Relaxed structures: CdSnTeO6

In CdSnTeO6, every Sn atom was replaced by Ti, Ge or Pb. Each began in the structure of CdSnTeO6, and the atoms and the lattice relaxed within its symmetry.

CdSnTeO6 (P312), relaxed in PBEsol (our DFT code):
{"group": "P312", "cell": {"a": 5.295, "c": 4.789}, "sites": [["Cd", "1a", 0, 0, 0], ["O", "6l", 0.3727, 0.0174, 0.7267], ["Sn", "1d", "1/3", "2/3", 0.5], ["Te", "1f", "2/3", "1/3", 0.5]]}

CdSnTeO6 (P312), relaxed in LDA (GPAW):
{"group": "P312", "cell": {"a": 5.231, "c": 4.677}, "sites": [["Cd", "1a", 0, 0, 0], ["O", "6l", 0.3727, 0.0182, 0.7281], ["Sn", "1d", "1/3", "2/3", 0.5], ["Te", "1f", "2/3", "1/3", 0.5]]}

CdSnTeO6 (P312), relaxed in r2SCAN+rVV10 (our DFT code):
{"group": "P312", "cell": {"a": 5.276, "c": 4.758}, "sites": [["Cd", "1a", 0, 0, 0], ["O", "6l", 0.3735, 0.018, 0.7259], ["Sn", "1d", "1/3", "2/3", 0.5], ["Te", "1f", "2/3", "1/3", 0.5]]}

CdSnTeO6 (P312), relaxed in MS0 (VASP):
{"group": "P312", "cell": {"a": 5.305, "c": 4.845}, "sites": [["Cd", "1a", 0, 0, 0], ["O", "6l", 0.3732, 0.0173, 0.7233], ["Sn", "1d", "1/3", "2/3", 0.5], ["Te", "1f", "2/3", "1/3", 0.5]]}

CdTiTeO6 (P312), relaxed in MS0 (VASP):
{"group": "P312", "cell": {"a": 5.187, "c": 4.846}, "sites": [["Cd", "1a", 0, 0, 0], ["O", "6l", 0.3721, 0.005, 0.7189], ["Te", "1f", "2/3", "1/3", 0.5], ["Ti", "1d", "1/3", "2/3", 0.5]]}

CdGeTeO6 (P312), relaxed in LDA (GPAW):
{"group": "P312", "cell": {"a": 5.013, "c": 4.753}, "sites": [["Cd", "1a", 0, 0, 0], ["Ge", "1d", "1/3", "2/3", 0.5], ["O", "6l", 0.0028, 0.3712, 0.7212], ["Te", "1f", "2/3", "1/3", 0.5]]}

CdGeTeO6 (P312), relaxed in MS0 (VASP):
{"group": "P312", "cell": {"a": 5.068, "c": 4.902}, "sites": [["Cd", "1a", 0, 0, 0], ["Ge", "1d", "1/3", "2/3", 0.5], ["O", "6l", 0.0059, 0.3741, 0.7158], ["Te", "1f", "2/3", "1/3", 0.5]]}

CdPbTeO6 (P312), relaxed in PBEsol (our DFT code):
{"group": "P312", "cell": {"a": 5.424, "c": 4.756}, "sites": [["Cd", "1a", 0, 0, 0], ["O", "6l", 0.3748, 0.0305, 0.7316], ["Pb", "1d", "1/3", "2/3", 0.5], ["Te", "1f", "2/3", "1/3", 0.5]]}

CdPbTeO6 (P312), relaxed in r2SCAN (our DFT code):
{"group": "P312", "cell": {"a": 5.417, "c": 4.772}, "sites": [["Cd", "1a", 0, 0, 0], ["O", "6l", 0.3759, 0.0314, 0.7287], ["Pb", "1d", "1/3", "2/3", 0.5], ["Te", "1f", "2/3", "1/3", 0.5]]}

CdPbTeO6 (P312), relaxed in LDA (GPAW):
{"group": "P312", "cell": {"a": 5.358, "c": 4.641}, "sites": [["Cd", "1a", 0, 0, 0], ["O", "6l", 0.3747, 0.0312, 0.7331], ["Pb", "1d", "1/3", "2/3", 0.5], ["Te", "1f", "2/3", "1/3", 0.5]]}

CdPbTeO6 (P312), relaxed in r2SCAN+rVV10 (our DFT code):
{"group": "P312", "cell": {"a": 5.407, "c": 4.72}, "sites": [["Cd", "1a", 0, 0, 0], ["O", "6l", 0.3756, 0.0311, 0.7308], ["Pb", "1d", "1/3", "2/3", 0.5], ["Te", "1f", "2/3", "1/3", 0.5]]}

CdPbTeO6 (P312), relaxed in MS0 (VASP):
{"group": "P312", "cell": {"a": 5.445, "c": 4.815}, "sites": [["Cd", "1a", 0, 0, 0], ["O", "6l", 0.3758, 0.0313, 0.7283], ["Pb", "1d", "1/3", "2/3", 0.5], ["Te", "1f", "2/3", "1/3", 0.5]]}

CdPbTeO6 (P312), held on the lattice of CdSnTeO6, relaxed in HSE06 (our DFT code):
{"group": "P312", "cell": {"a": 5.271, "c": 4.848}, "sites": [["Cd", "1a", 0, 0, 0], ["O", "6l", 0.3739, 0.0303, 0.7262], ["Pb", "1d", "1/3", "2/3", 0.5], ["Te", "1f", "2/3", "1/3", 0.5]]}

CdPbTeO6 (P312), held on the lattice of CdSnTeO6, relaxed in PBEsol (our DFT code):
{"group": "P312", "cell": {"a": 5.295, "c": 4.789}, "sites": [["Cd", "1a", 0, 0, 0], ["O", "6l", 0.3725, 0.03, 0.7334], ["Pb", "1d", "1/3", "2/3", 0.5], ["Te", "1f", "2/3", "1/3", 0.5]]}

CdPbTeO6 (P312), held on the lattice of CdSnTeO6, relaxed in r2SCAN (our DFT code):
{"group": "P312", "cell": {"a": 5.284, "c": 4.807}, "sites": [["Cd", "1a", 0, 0, 0], ["O", "6l", 0.3733, 0.0308, 0.7303], ["Pb", "1d", "1/3", "2/3", 0.5], ["Te", "1f", "2/3", "1/3", 0.5]]}

CdPbTeO6 (P312), held on the lattice of CdSnTeO6, relaxed in LDA (GPAW):
{"group": "P312", "cell": {"a": 5.231, "c": 4.677}, "sites": [["Cd", "1a", 0, 0, 0], ["O", "6l", 0.3727, 0.0307, 0.7348], ["Pb", "1d", "1/3", "2/3", 0.5], ["Te", "1f", "2/3", "1/3", 0.5]]}

CdPbTeO6 (P312), held on the lattice of CdSnTeO6, relaxed in r2SCAN+rVV10 (our DFT code):
{"group": "P312", "cell": {"a": 5.276, "c": 4.758}, "sites": [["Cd", "1a", 0, 0, 0], ["O", "6l", 0.3733, 0.0306, 0.7324], ["Pb", "1d", "1/3", "2/3", 0.5], ["Te", "1f", "2/3", "1/3", 0.5]]}

CdPbTeO6 (P312), held on the lattice of CdSnTeO6, relaxed in MS0 (VASP):
{"group": "P312", "cell": {"a": 5.305, "c": 4.845}, "sites": [["Cd", "1a", 0, 0, 0], ["O", "6l", 0.373, 0.0307, 0.7303], ["Pb", "1d", "1/3", "2/3", 0.5], ["Te", "1f", "2/3", "1/3", 0.5]]}
